Relaxed structures from a DFT study of an adatom of Ti on free-standing monolayer GeS (puckered)

They can include metastable forms and reference structures, such as a clean host or a free molecule. Learned potentials proposed many of the starting structures, and made any amorphous part.

A slab (Ge50S50Ti, charge +1, net moment 3 μB), relaxed in HSE06:
101
Lattice="17.7165 0 0 0 23.2662 0 0 0 19" pbc="T T F"
Ge 0.016 23.204 7.535
Ge 14.158 23.204 7.535
Ge 0.05 4.67 7.642
Ge 14.123 4.67 7.642
Ge 14.176 18.495 7.589
Ge 17.715 18.495 7.589
Ge 3.555 4.597 7.699
Ge 7.087 4.604 7.703
Ge 10.618 4.598 7.699
Ge 0.011 9.242 7.672
Ge 3.561 9.237 7.693
Ge 7.087 9.224 7.7
Ge 10.613 9.237 7.693
Ge 14.162 9.242 7.672
Ge 0.006 13.86 7.658
Ge 3.55 13.882 7.682
Ge 7.087 13.898 7.695
Ge 10.624 13.882 7.682
Ge 14.167 13.86 7.658
Ge 3.539 18.571 7.678
Ge 7.087 18.587 7.697
Ge 10.635 18.571 7.678
S 15.945 21.597 7.749
Ge 7.087 23.249 7.69
Ge 3.555 23.254 7.667
Ge 10.619 23.255 7.668
S 15.945 3.084 7.844
S 15.945 16.907 7.938
S 1.769 21.626 7.927
S 12.405 21.626 7.928
S 1.762 2.991 8.001
S 5.318 2.984 8.005
S 8.855 2.985 8.005
S 12.411 2.991 8.002
S 1.783 7.632 7.992
S 5.318 7.615 8.013
S 8.856 7.615 8.014
S 12.39 7.632 7.992
S 15.945 7.633 7.967
S 1.783 12.269 7.99
S 5.321 12.289 8.013
S 8.852 12.289 8.013
S 12.391 12.269 7.99
S 15.945 12.262 7.975
S 1.774 16.949 7.986
S 12.4 16.949 7.986
S 5.311 16.985 8.016
S 8.863 16.985 8.017
S 5.31 21.641 7.989
S 8.864 21.641 7.989
S 14.243 0.719 9.872
S 17.647 0.718 9.873
S 14.206 19.305 9.894
S 17.685 19.307 9.894
S 3.525 0.679 9.979
S 7.087 0.671 9.998
S 10.649 0.679 9.98
S 3.537 5.298 9.996
S 7.087 5.296 10.005
S 10.636 5.299 9.997
S 14.178 5.318 9.952
S 17.711 5.318 9.952
S 0.001 9.946 9.971
S 14.173 9.946 9.971
S 3.548 9.951 9.99
S 7.087 9.95 9.996
S 10.626 9.951 9.99
S 3.54 14.624 9.98
S 7.087 14.642 9.991
S 10.634 14.624 9.98
S 14.176 14.596 9.956
S 17.714 14.595 9.956
S 3.509 19.333 9.974
S 7.087 19.328 9.991
S 10.665 19.333 9.974
Ge 15.945 20.843 10.001
Ge 15.945 2.447 10.129
Ge 1.741 20.927 10.222
Ge 12.433 20.926 10.223
Ge 1.787 2.307 10.284
Ge 5.319 2.285 10.301
Ge 8.855 2.285 10.301
Ge 12.386 2.307 10.285
Ge 1.774 6.925 10.286
Ge 5.316 6.909 10.31
Ge 8.857 6.909 10.311
Ge 12.399 6.925 10.286
Ge 15.945 6.939 10.262
Ge 1.772 11.554 10.289
Ge 5.318 11.558 10.309
Ge 8.856 11.558 10.309
Ge 12.401 11.554 10.289
Ge 15.945 11.553 10.277
Ge 1.759 16.203 10.286
Ge 5.308 16.235 10.308
Ge 8.865 16.235 10.308
Ge 12.414 16.203 10.286
Ge 15.945 16.192 10.251
Ge 5.306 20.931 10.289
Ge 8.867 20.93 10.29
Ti 15.943 23.012 11.465

A slab (Ge50S50Ti, charge -1, net moment 3 μB), relaxed in r2SCAN+rVV10:
101
Lattice="17.6653 0 0 0 23.0312 0 0 0 19" pbc="T T F"
Ge 3.512 13.76 7.647
Ge 7.047 13.759 7.636
Ge 10.611 13.756 7.633
Ge 14.147 13.757 7.65
Ge 3.578 18.337 7.59
Ge 7.1 18.309 7.569
Ge 10.604 18.344 7.588
Ge 0.042 18.374 7.609
Ge 14.169 18.407 7.639
Ge 0.072 22.87 7.633
Ge 6.976 9.173 7.726
Ge 10.567 9.202 7.718
Ge 0 13.76 7.658
Ge 14.206 22.82 7.651
Ge 3.598 22.96 7.693
Ge 7.136 23.005 7.715
Ge 7.051 4.547 7.843
Ge 10.551 4.658 7.812
Ge 3.462 9.089 7.767
Ge 17.646 9.106 7.79
Ge 14.15 9.159 7.759
S 15.993 21.209 7.776
Ge 10.697 23.009 7.756
Ge 3.432 4.492 7.89
Ge 14.166 4.535 7.886
S 8.828 12.16 7.948
S 1.792 16.748 7.915
S 5.334 16.702 7.878
S 8.847 16.684 7.863
S 12.411 16.779 7.92
S 15.927 16.779 7.917
S 12.364 21.249 7.867
S 1.879 21.27 7.854
S 5.378 21.363 7.927
Ge 17.476 4.374 8.043
S 8.772 7.617 8.038
S 1.753 12.155 7.989
S 5.272 12.155 7.96
S 12.377 12.153 7.971
S 15.904 12.154 7.99
S 8.902 21.401 7.964
S 5.276 2.943 8.134
S 5.248 7.525 8.098
S 12.34 7.609 8.066
S 8.853 2.992 8.161
S 12.311 3.092 8.236
S 1.713 7.486 8.151
S 15.881 7.539 8.155
S 1.682 2.863 8.25
S 15.694 2.867 8.552
S 0.01 14.493 9.945
S 3.541 14.482 9.938
S 7.073 14.453 9.926
S 10.618 14.478 9.921
S 14.149 14.49 9.935
S 3.6 19.005 9.877
S 7.115 19.006 9.862
S 10.601 18.978 9.872
S 0.06 19.051 9.931
S 0.17 0.304 9.994
S 3.614 0.522 10.031
S 7.129 0.581 10.029
S 3.506 9.891 10.035
S 7.029 9.922 10.008
S 10.572 9.922 10.01
S 14.12 9.915 10.045
S 14.188 19.086 9.968
S 10.731 0.606 10.077
S 7.041 5.291 10.126
S 10.529 5.429 10.1
S 17.654 9.904 10.063
Ge 15.97 20.605 10.11
S 14.093 22.989 10.053
S 3.489 5.218 10.175
S 14.043 5.388 10.178
Ge 1.786 16.096 10.224
Ge 5.321 16.083 10.195
Ge 8.84 16.083 10.179
Ge 12.379 16.096 10.22
Ge 15.915 16.106 10.223
Ge 5.362 20.605 10.205
Ge 8.882 20.604 10.227
Ge 1.852 20.677 10.185
Ge 12.348 20.691 10.212
S 17.605 5.252 10.284
Ge 1.756 11.51 10.307
Ge 5.26 11.52 10.276
Ge 8.804 11.532 10.264
Ge 12.351 11.525 10.289
Ge 15.893 11.52 10.31
Ge 5.346 2.141 10.395
Ge 8.95 2.158 10.432
Ge 5.248 6.852 10.412
Ge 8.749 6.987 10.36
Ge 12.3 7.022 10.397
Ge 1.748 1.999 10.475
Ge 1.727 6.837 10.474
Ge 15.864 6.911 10.49
Ge 12.134 2.644 10.557
Ge 14.691 2.094 10.774
Ti 16.017 22.89 11.431

A slab (Ge50S50Ti, charge -1, net moment 1 μB), relaxed in r2SCAN+rVV10:
101
Lattice="17.6653 0 0 0 23.0312 0 0 0 19" pbc="T T F"
Ge 3.575 18.324 7.616
Ge 7.103 18.295 7.594
Ge 10.613 18.325 7.613
Ge 0.033 18.362 7.635
Ge 0.089 22.84 7.617
Ge 10.564 9.207 7.745
Ge 10.615 13.749 7.667
Ge 14.15 13.747 7.682
Ge 3.507 13.756 7.681
Ge 7.047 13.753 7.67
Ge 17.661 13.754 7.693
Ge 14.178 18.389 7.653
Ge 14.188 22.82 7.711
Ge 3.597 22.94 7.702
Ge 7.139 22.989 7.721
Ge 7.04 4.558 7.849
Ge 10.534 4.676 7.819
Ge 3.457 9.092 7.8
Ge 17.647 9.108 7.825
Ge 6.973 9.179 7.755
Ge 14.152 9.16 7.79
S 15.985 21.222 7.807
Ge 10.696 22.996 7.758
Ge 3.437 4.504 7.909
Ge 14.163 4.549 7.9
S 5.335 16.694 7.914
S 8.852 16.674 7.897
S 1.884 21.242 7.874
S 12.366 21.245 7.906
S 5.38 21.352 7.947
S 12.379 12.146 8.01
S 15.905 12.146 8.031
S 1.751 12.152 8.031
S 5.268 12.152 7.998
S 8.83 12.157 7.985
S 1.784 16.746 7.954
S 12.421 16.771 7.96
S 15.926 16.769 7.962
S 8.906 21.39 7.983
S 5.273 2.947 8.142
Ge 17.478 4.375 8.095
S 5.245 7.53 8.126
S 8.77 7.622 8.065
S 12.339 7.609 8.09
S 8.843 3.002 8.155
S 12.304 3.109 8.229
S 1.71 7.482 8.184
S 15.883 7.538 8.191
S 1.689 2.874 8.275
S 15.675 2.852 8.584
S 3.604 18.995 9.909
S 7.119 19.002 9.889
S 10.603 18.963 9.903
S 0.198 0.318 9.984
S 3.622 0.518 10.042
S 7.134 0.582 10.035
S 7.028 9.921 10.041
S 10.572 9.915 10.042
S 7.074 14.447 9.963
S 0.009 14.486 9.987
S 3.538 14.482 9.974
S 10.623 14.472 9.959
S 14.151 14.48 9.974
S 0.053 19.051 9.969
S 14.198 19.1 9.998
S 10.729 0.628 10.074
S 7.038 5.29 10.14
S 10.523 5.424 10.115
S 3.503 9.886 10.071
S 14.119 9.906 10.08
S 17.653 9.898 10.102
Ge 15.977 20.612 10.149
S 14.081 22.989 10.137
S 3.493 5.218 10.2
S 14.041 5.386 10.189
Ge 5.321 16.077 10.234
Ge 8.844 16.074 10.218
Ge 5.364 20.597 10.232
Ge 1.858 20.658 10.213
S 17.603 5.245 10.327
Ge 5.257 11.516 10.314
Ge 8.805 11.527 10.303
Ge 12.35 11.517 10.33
Ge 1.78 16.091 10.271
Ge 12.386 16.084 10.268
Ge 15.913 16.094 10.277
Ge 8.887 20.595 10.253
Ge 12.341 20.663 10.253
Ge 5.349 2.141 10.402
Ge 8.935 2.163 10.427
Ge 5.25 6.854 10.439
Ge 8.744 6.983 10.386
Ge 12.291 7.02 10.419
Ge 1.754 11.505 10.352
Ge 15.891 11.512 10.354
Ge 1.772 1.998 10.499
Ge 12.146 2.656 10.547
Ge 1.732 6.835 10.506
Ge 15.86 6.912 10.522
Ge 14.711 2.139 10.743
Ti 16.066 22.935 11.406

A slab (Ge50S50Ti, charge -1, net moment 3 μB), relaxed in r2SCAN+rVV10:
101
Lattice="17.6653 0 0 0 23.0312 0 0 0 19" pbc="T T F"
Ge 7.041 18.319 7.709
Ge 7.063 22.842 7.678
Ge 10.568 9.254 7.846
Ge 3.51 13.79 7.822
Ge 7.047 13.81 7.788
Ge 10.615 13.81 7.801
Ge 14.151 13.796 7.845
Ge 3.497 18.327 7.755
Ge 10.607 18.392 7.771
Ge 3.546 22.912 7.777
Ge 10.556 22.863 7.761
Ge 7.148 4.549 7.875
Ge 3.565 4.57 7.89
Ge 10.626 4.56 7.943
Ge 14.09 4.632 7.876
Ge 3.522 9.137 7.909
Ge 0.051 9.178 7.931
Ge 7.055 9.198 7.862
Ge 14.159 9.214 7.892
Ge 17.661 13.784 7.859
Ge 17.654 18.417 7.871
Ge 14.158 18.458 7.887
S 8.771 21.174 7.912
S 5.255 16.697 8.021
S 8.841 16.73 8.013
S 5.274 21.256 7.992
Ge 14.096 0.025 8.122
S 5.345 2.976 8.123
Ge 17.629 4.484 8.141
S 5.283 12.187 8.111
S 8.831 12.215 8.1
S 12.381 12.187 8.13
S 1.72 16.747 8.105
S 12.403 16.807 8.104
S 12.394 21.303 8.088
Ge -0.002 0.108 8.172
S 1.826 2.92 8.168
S 8.891 2.941 8.183
S 5.311 7.571 8.206
S 8.834 7.62 8.174
S 15.94 7.597 8.239
S 12.344 7.664 8.167
S 1.756 12.171 8.158
S 15.902 12.169 8.169
S 15.901 16.801 8.16
S 1.731 21.413 8.169
S 1.762 7.523 8.291
S 15.925 21.47 8.28
S 12.404 3.029 8.356
S 15.745 3.017 8.463
S 10.508 0.336 10.014
S 7.092 0.513 9.979
S 3.53 19.004 10.045
S 7.046 18.97 9.994
S 3.713 0.545 10.088
S 7.067 9.942 10.146
S 10.58 9.957 10.145
S 3.522 14.484 10.112
S 7.058 14.504 10.075
S 10.604 14.511 10.086
S 14.129 14.501 10.134
S 10.567 19.048 10.052
S 3.589 5.235 10.219
S 7.106 5.262 10.179
S 10.596 5.348 10.224
S 14.092 5.499 10.178
S 0.014 9.912 10.214
S 3.544 9.906 10.183
S 14.129 9.913 10.188
S 17.658 14.481 10.151
S 0.017 19.083 10.167
S 14.133 19.108 10.184
Ge 5.286 16.116 10.341
Ge 8.827 16.132 10.328
Ge 5.314 20.583 10.304
Ge 8.801 20.668 10.252
S 14.02 0.391 10.448
Ge 8.942 1.987 10.424
Ge 2.055 2.134 10.429
Ge 5.451 2.157 10.386
S -0.001 5.296 10.45
Ge 5.299 11.54 10.421
Ge 12.359 11.544 10.437
Ge 8.817 11.57 10.412
Ge 1.761 16.098 10.41
Ge 12.364 16.13 10.396
Ge 15.898 16.107 10.445
Ge 1.811 20.658 10.444
Ge 12.318 20.73 10.401
S 0.238 0.619 10.486
Ge 5.35 6.85 10.503
Ge 8.818 6.916 10.484
Ge 12.289 7.037 10.485
Ge 1.785 11.525 10.466
Ge 15.903 11.521 10.475
Ge 15.904 20.717 10.534
Ge 1.897 6.877 10.598
Ge 15.848 7.033 10.557
Ge 12.53 2.345 10.676
Ge 15.003 2.653 10.747
Ti 17.467 2.96 11.322

A slab (Ge50S50Ti, charge -1, net moment 5 μB), relaxed in r2SCAN+rVV10:
101
Lattice="17.6653 0 0 0 23.0312 0 0 0 19" pbc="T T F"
Ge 3.568 13.726 7.638
Ge 7.082 13.669 7.607
Ge 10.6 13.712 7.641
Ge 10.621 9.144 7.745
Ge 3.524 9.158 7.74
Ge 7.08 9.157 7.734
Ge 0 13.831 7.739
Ge 14.135 13.8 7.704
Ge 0.041 18.232 7.678
Ge 14.114 18.304 7.719
Ge 7.065 18.373 7.733
Ge 10.588 18.362 7.724
Ge 14.144 9.146 7.765
Ge 17.658 9.157 7.766
Ge 3.558 18.363 7.771
Ge 7.07 4.523 7.861
Ge 10.601 4.53 7.874
Ge 3.549 4.559 7.853
Ge 14.125 4.552 7.9
Ge 17.656 4.561 7.897
S 5.321 12.056 7.92
S 8.851 12.064 7.933
S 1.854 16.624 7.877
S 12.31 16.682 7.898
S 15.883 16.677 7.921
Ge 7.032 22.988 7.917
S 12.399 12.148 7.994
S 1.742 12.18 7.998
S 15.905 12.204 8.028
S 5.336 16.731 7.951
S 8.826 16.751 7.956
Ge 3.45 22.958 8.002
Ge 10.65 22.981 7.967
S 8.85 7.546 8.065
S 12.383 7.54 8.096
S 15.904 7.544 8.112
S 1.757 7.554 8.09
S 5.298 7.562 8.062
Ge 14.215 22.936 8.135
Ge 17.583 22.93 8.059
S 5.293 2.939 8.208
S 8.836 2.928 8.215
S 12.37 2.942 8.238
S 1.777 2.978 8.206
S 5.258 21.387 8.203
S 8.834 21.404 8.178
S 15.89 2.971 8.266
S 12.408 21.367 8.311
S 1.682 21.373 8.388
S 15.928 21.378 8.786
S 3.588 14.381 9.908
S 7.084 14.374 9.892
S 10.587 14.399 9.916
S 0.002 9.906 10.045
S 3.53 9.899 10.019
S 7.078 9.865 10.018
S 10.617 9.88 10.027
S 14.145 9.896 10.044
S 14.129 14.523 10.017
S 3.546 5.323 10.134
S 7.068 5.31 10.13
S 10.595 5.305 10.148
S -0.001 14.527 10.056
S 0.211 18.497 10.057
S 13.961 18.726 10.066
S 3.551 18.927 10.086
S 7.062 18.988 10.054
S 10.545 18.967 10.06
S 7.055 0.633 10.224
S 0.011 5.312 10.179
S 14.128 5.312 10.181
Ge 5.317 11.505 10.247
Ge 5.322 15.988 10.235
Ge 8.823 15.981 10.237
Ge 1.838 16.136 10.234
Ge 12.314 16.111 10.234
S 3.523 0.68 10.285
S 10.598 0.651 10.265
S 0.032 0.82 10.312
Ge 1.775 11.524 10.302
Ge 8.839 11.492 10.259
Ge 12.372 11.504 10.303
Ge 15.903 11.519 10.326
Ge 15.898 16.074 10.272
S 14.112 0.748 10.383
Ge 1.78 6.931 10.408
Ge 5.311 6.934 10.379
Ge 8.833 6.923 10.383
Ge 12.356 6.921 10.415
Ge 15.902 6.922 10.432
Ge 8.81 20.571 10.429
Ge 8.817 2.239 10.523
Ge 5.309 2.258 10.522
Ge 1.823 2.378 10.534
Ge 12.391 20.448 10.52
Ge 5.236 20.517 10.453
Ge 12.318 2.32 10.562
Ge 15.89 2.374 10.596
Ge 1.4 20.447 10.607
Ge 16.395 21.162 11.145
Ti 15.924 18.501 11.393

A slab (Ge50S50Ti, charge -1, net moment 3 μB), relaxed in HSE06:
101
Lattice="17.7165 0 0 0 23.2662 0 0 0 19" pbc="T T F"
Ge 7.072 13.897 7.644
Ge 10.644 13.892 7.64
Ge 0.054 18.54 7.625
Ge 3.6 18.496 7.594
Ge 7.129 18.466 7.561
Ge 10.645 18.516 7.59
Ge 0.098 23.049 7.643
Ge 14.278 22.991 7.621
Ge 6.988 9.267 7.724
Ge 10.59 9.3 7.717
Ge 0.001 13.894 7.669
Ge 3.525 13.895 7.657
Ge 14.19 13.892 7.659
Ge 14.224 18.583 7.656
Ge 3.626 23.148 7.674
Ge 7.17 23.205 7.69
Ge 10.743 23.205 7.715
Ge 7.055 4.58 7.834
Ge 10.557 4.724 7.794
Ge 3.466 9.181 7.768
Ge 17.692 9.195 7.794
Ge 14.188 9.254 7.761
S 1.909 21.45 7.843
S 12.414 21.438 7.834
S 16.065 21.382 7.777
Ge 3.423 4.503 7.893
Ge 14.192 4.601 7.877
S 8.885 16.847 7.862
S 1.807 16.908 7.922
S 5.359 16.858 7.879
S 15.981 16.948 7.927
S 12.459 16.954 7.925
S 5.412 21.557 7.907
S 8.942 21.603 7.943
S 8.789 7.714 8.031
S 1.76 12.289 7.994
S 5.292 12.291 7.963
S 8.856 12.295 7.95
S 12.414 12.286 7.973
S 15.951 12.288 7.995
S 5.284 2.968 8.133
S 8.872 3.039 8.145
Ge 17.512 4.396 8.054
S 5.255 7.618 8.096
S 12.369 7.707 8.058
S 12.325 3.168 8.204
S 1.715 7.577 8.152
S 15.92 7.629 8.157
S 1.669 2.876 8.27
S 15.698 2.91 8.543
S 7.149 19.189 9.845
S 0.015 14.642 9.949
S 3.559 14.629 9.941
S 7.102 14.604 9.929
S 10.655 14.631 9.92
S 14.193 14.642 9.937
S 0.075 19.232 9.936
S 3.631 19.183 9.873
S 10.641 19.172 9.864
S 0.203 0.244 9.998
S 3.643 0.497 10.003
S 7.165 0.573 9.992
S 10.779 0.612 10.021
S 3.515 10.005 10.027
S 7.048 10.035 10
S 10.599 10.034 10.003
S 14.157 10.026 10.038
S 14.238 19.278 9.973
S 14.144 23.187 10.006
S 7.051 5.357 10.107
S 10.548 5.503 10.078
S 17.702 10.014 10.057
Ge 16.029 20.792 10.1
S 3.49 5.276 10.161
S 14.068 5.454 10.164
Ge 1.799 16.245 10.224
Ge 5.345 16.234 10.192
Ge 8.873 16.239 10.173
Ge 12.419 16.251 10.217
Ge 15.966 16.256 10.224
Ge 5.395 20.792 10.182
Ge 8.917 20.796 10.203
Ge 1.877 20.86 10.171
Ge 12.398 20.906 10.18
S 17.645 5.32 10.275
Ge 8.762 7.056 10.345
Ge 1.759 11.621 10.303
Ge 5.275 11.633 10.271
Ge 8.827 11.644 10.259
Ge 12.383 11.636 10.283
Ge 15.937 11.629 10.307
Ge 5.374 2.12 10.376
Ge 8.996 2.157 10.399
Ge 5.252 6.911 10.399
Ge 12.323 7.093 10.382
Ge 1.764 1.952 10.473
Ge 12.144 2.668 10.514
Ge 1.728 6.895 10.464
Ge 15.895 6.974 10.483
Ge 14.702 2.084 10.725
Ti 16.057 23.106 11.439

A slab (Ge50S50Ti, charge -1, net moment 1 μB), relaxed in HSE06:
101
Lattice="17.7165 0 0 0 23.2662 0 0 0 19" pbc="T T F"
Ge 7.137 18.443 7.634
Ge 0.1 22.975 7.578
Ge 14.293 22.963 7.642
Ge 0.05 18.53 7.69
Ge 3.603 18.477 7.665
Ge 10.655 18.498 7.667
Ge 14.234 18.576 7.716
Ge 3.616 23.11 7.687
Ge 7.173 23.183 7.707
Ge 10.753 23.181 7.722
Ge 10.53 4.769 7.843
Ge 6.979 9.294 7.835
Ge 10.585 9.326 7.826
Ge 0.001 13.9 7.786
Ge 3.523 13.9 7.773
Ge 7.073 13.899 7.761
Ge 10.649 13.893 7.756
Ge 14.194 13.894 7.775
S 16.064 21.357 7.806
Ge 7.039 4.604 7.885
Ge 14.191 4.635 7.94
Ge 3.46 9.2 7.88
Ge 17.692 9.213 7.911
Ge 14.191 9.273 7.874
S 1.913 21.399 7.87
S 12.424 21.425 7.876
S 5.417 21.538 7.942
Ge 3.421 4.53 7.952
S 5.366 16.844 7.975
S 8.893 16.831 7.956
S 1.808 16.901 8.012
S 12.469 16.947 8.022
S 15.981 16.941 8.023
S 8.95 21.589 7.978
Ge 17.508 4.407 8.148
S 8.782 7.739 8.125
S 1.758 12.296 8.119
S 5.29 12.295 8.084
S 8.859 12.298 8.07
S 12.417 12.287 8.096
S 15.953 12.29 8.121
S 5.273 2.982 8.164
S 8.861 3.064 8.171
S 12.312 3.21 8.21
S 5.25 7.638 8.194
S 12.366 7.725 8.151
S 1.671 2.899 8.314
S 1.711 7.587 8.254
S 15.922 7.641 8.264
S 15.67 2.906 8.608
S 0.193 0.265 9.941
S 3.637 19.188 9.94
S 7.158 19.198 9.909
S 10.652 19.178 9.934
S 3.64 0.48 10.014
S 7.166 0.575 10.006
S 10.787 0.629 10.02
S 7.107 14.608 10.044
S 10.661 14.637 10.034
S 0.078 19.226 10.007
S 14.251 19.308 10.042
S 10.537 5.503 10.142
S 3.511 10.007 10.145
S 7.045 10.04 10.117
S 10.599 10.033 10.118
S 3.559 14.641 10.055
S 0.016 14.658 10.064
S 14.197 14.651 10.05
S 14.175 23.17 10.051
S 3.491 5.272 10.234
S 7.044 5.352 10.17
S 14.06 5.449 10.231
S 14.157 10.024 10.156
S 17.702 10.015 10.179
Ge 5.399 20.799 10.23
Ge 16.049 20.8 10.199
Ge 1.873 20.855 10.216
Ge 12.414 20.922 10.237
Ge 5.349 16.242 10.293
Ge 8.879 16.247 10.272
Ge 1.799 16.265 10.324
Ge 12.426 16.263 10.321
Ge 15.967 16.274 10.33
Ge 8.93 20.802 10.25
Ge 5.363 2.108 10.397
Ge 8.987 2.154 10.414
S 17.641 5.307 10.367
Ge 8.749 7.052 10.429
Ge 1.758 11.625 10.426
Ge 5.272 11.638 10.39
Ge 8.827 11.648 10.377
Ge 12.383 11.637 10.403
Ge 15.936 11.631 10.429
Ge 1.761 1.921 10.5
Ge 12.145 2.682 10.508
Ge 5.25 6.906 10.488
Ge 12.312 7.09 10.464
Ge 1.731 6.885 10.557
Ge 15.891 6.967 10.578
Ge 14.697 2.103 10.715
Ti 16.126 23.147 11.422

A slab (Ge50S50Ti, charge -2, net moment 4 μB), relaxed in r2SCAN+rVV10:
101
Lattice="17.6653 0 0 0 23.0312 0 0 0 19" pbc="T T F"
Ge 3.487 18.29 7.591
Ge 7.009 18.265 7.562
Ge 3.5 13.748 7.733
Ge 7.059 13.778 7.733
Ge 10.552 18.376 7.655
Ge 17.622 18.422 7.721
Ge 7.028 22.929 7.722
Ge 17.644 22.932 7.74
Ge 3.504 22.967 7.717
Ge 17.634 13.749 7.776
Ge 10.615 13.787 7.77
Ge 14.128 13.777 7.806
Ge 14.116 18.503 7.81
Ge 3.568 9.142 7.925
Ge 7.106 9.109 7.936
S 5.236 16.636 7.873
S 8.798 16.676 7.882
S 8.72 21.246 7.88
S 1.777 21.294 7.876
S 5.241 21.331 7.914
Ge 10.51 22.93 7.856
Ge 14.031 22.934 7.897
Ge 3.514 4.565 8.045
Ge 10.609 9.144 7.964
Ge 0.008 9.169 7.959
Ge 14.131 9.158 7.992
S 1.682 16.742 7.965
S 12.385 16.83 8.025
S 12.282 21.25 7.995
S 15.867 21.347 7.996
Ge 7.198 4.526 8.072
S 1.736 12.145 8.1
S 5.286 12.166 8.067
S 8.844 12.19 8.094
S 12.371 12.176 8.145
S 15.861 16.836 8.062
Ge 14.178 4.477 8.244
Ge 17.597 4.563 8.203
S 15.876 12.155 8.151
S 5.335 2.994 8.257
Ge 10.805 4.416 8.28
S 5.329 7.537 8.301
S 8.87 7.533 8.338
S 1.787 7.581 8.297
S 8.935 2.911 8.43
S 1.738 2.978 8.371
S 12.368 7.577 8.362
S 15.913 7.595 8.361
S 12.545 2.905 8.855
S 15.921 3.022 8.892
S 6.986 18.937 9.834
S 3.499 18.969 9.861
S 10.491 18.989 9.916
S 3.494 14.494 10.004
S 7.039 14.509 10
S 17.637 14.506 10.048
S 10.587 14.558 10.034
S 17.659 19.132 10.032
S 10.475 0.24 10.14
S 0.18 0.312 10.082
S 3.558 0.521 10.054
S 6.998 0.462 10.055
S 14.115 14.544 10.076
S 14.134 19.167 10.132
S 0.015 9.955 10.232
S 3.553 9.954 10.184
S 7.073 9.96 10.182
S 10.589 9.974 10.224
Ge 5.264 16.126 10.207
Ge 8.793 16.172 10.215
Ge 5.264 20.542 10.191
Ge 8.752 20.609 10.188
Ge 1.809 20.706 10.212
S 3.558 5.276 10.342
S 14.127 9.958 10.263
Ge 1.742 16.118 10.279
Ge 12.345 16.177 10.321
Ge 15.906 20.707 10.339
S 13.853 23.01 10.301
S 7.102 5.242 10.365
Ge 1.784 11.567 10.428
Ge 5.309 11.578 10.392
Ge 8.823 11.589 10.418
Ge 15.889 16.142 10.352
Ge 12.251 20.772 10.362
Ge 5.316 2.073 10.471
S 10.631 5.323 10.512
S 0.065 5.414 10.459
S 14.158 5.482 10.496
Ge 12.357 11.579 10.471
Ge 15.904 11.563 10.478
Ge 8.903 1.857 10.613
Ge 1.743 2.024 10.569
Ge 5.339 6.851 10.613
Ge 1.853 6.966 10.626
Ge 8.836 6.883 10.667
Ge 12.346 7.011 10.711
Ge 15.955 7.036 10.709
Ge 13.157 2.077 11.173
Ge 15.634 2.807 11.326
Ti 15.9 0.219 11.438

A slab (Ge50S50Ti, charge -2, net moment 4 μB), relaxed in r2SCAN+rVV10:
101
Lattice="17.6653 0 0 0 23.0312 0 0 0 19" pbc="T T F"
Ge 7.078 18.315 7.519
Ge 3.559 18.354 7.54
Ge 3.51 13.761 7.562
Ge 7.049 13.773 7.564
Ge 10.614 13.783 7.572
Ge 14.141 13.782 7.583
Ge 17.658 13.776 7.579
Ge 0.029 18.402 7.568
Ge 10.579 18.387 7.574
Ge 14.154 18.476 7.629
Ge 0.05 22.9 7.646
Ge 3.48 9.095 7.71
Ge 14.156 9.145 7.712
Ge 17.64 9.092 7.728
Ge 7.002 9.154 7.679
Ge 10.592 9.177 7.688
Ge 14.18 22.878 7.701
Ge 3.571 22.959 7.705
S 5.31 16.705 7.802
S 8.826 16.684 7.783
S 1.779 16.752 7.824
S 15.983 21.247 7.772
Ge 7.106 23.001 7.757
Ge 10.654 23.008 7.823
Ge 14.173 4.437 7.946
Ge 17.483 4.371 7.929
Ge 3.45 4.475 7.88
Ge 7.086 4.511 7.894
Ge 10.622 4.554 7.871
S 1.744 12.16 7.896
S 5.275 12.157 7.874
S 8.837 12.18 7.877
S 12.375 12.172 7.902
S 15.897 12.174 7.91
S 12.404 16.825 7.866
S 15.903 16.815 7.854
S 1.854 21.274 7.853
S 12.329 21.267 7.861
S 5.349 21.35 7.911
S 8.793 7.6 8.02
S 8.87 21.389 7.979
S 1.731 7.506 8.098
S 5.265 7.527 8.065
S 15.877 7.529 8.11
S 12.36 7.598 8.057
S 1.705 2.87 8.218
S 5.295 2.933 8.168
S 8.874 2.962 8.285
S 12.321 2.978 8.4
S 15.792 2.89 8.521
S 3.529 14.476 9.846
S 7.064 14.459 9.847
S 3.579 18.98 9.834
S 7.081 18.967 9.816
S 10.579 18.951 9.848
S 7.04 9.946 9.946
S 0.001 14.507 9.86
S 10.615 14.508 9.853
S 14.142 14.514 9.86
S 0.06 19.005 9.889
S 0.118 0.354 9.987
S 3.576 0.513 10.037
S 3.511 9.92 9.968
S 10.581 9.947 9.962
S 14.128 9.944 9.985
S 17.653 9.924 9.991
S 14.192 19.123 9.957
S 7.08 0.528 10.067
S 10.56 5.456 10.119
Ge 1.78 16.107 10.13
Ge 5.306 16.08 10.114
Ge 8.828 16.112 10.096
Ge 15.91 16.128 10.149
Ge 15.998 20.616 10.129
S 14.018 22.908 10.065
S 10.648 0.484 10.185
S 3.499 5.246 10.156
S 7.053 5.314 10.153
S 17.634 5.275 10.206
S 14.068 5.368 10.221
Ge 1.751 11.531 10.218
Ge 5.268 11.546 10.192
Ge 15.899 11.544 10.232
Ge 8.812 11.557 10.194
Ge 12.36 11.551 10.219
Ge 12.374 16.131 10.153
Ge 8.865 20.55 10.227
Ge 1.828 20.644 10.164
Ge 5.343 20.579 10.175
Ge 12.378 20.776 10.225
Ge 8.776 7.006 10.349
Ge 5.326 2.1 10.421
Ge 1.725 6.857 10.429
Ge 5.249 6.875 10.387
Ge 12.351 7.019 10.401
Ge 1.706 2.011 10.463
Ge 15.887 6.896 10.459
Ge 8.941 2.128 10.554
Ge 11.9 2.541 10.71
Ge 14.338 1.859 11.245
Ti 15.995 22.857 11.481
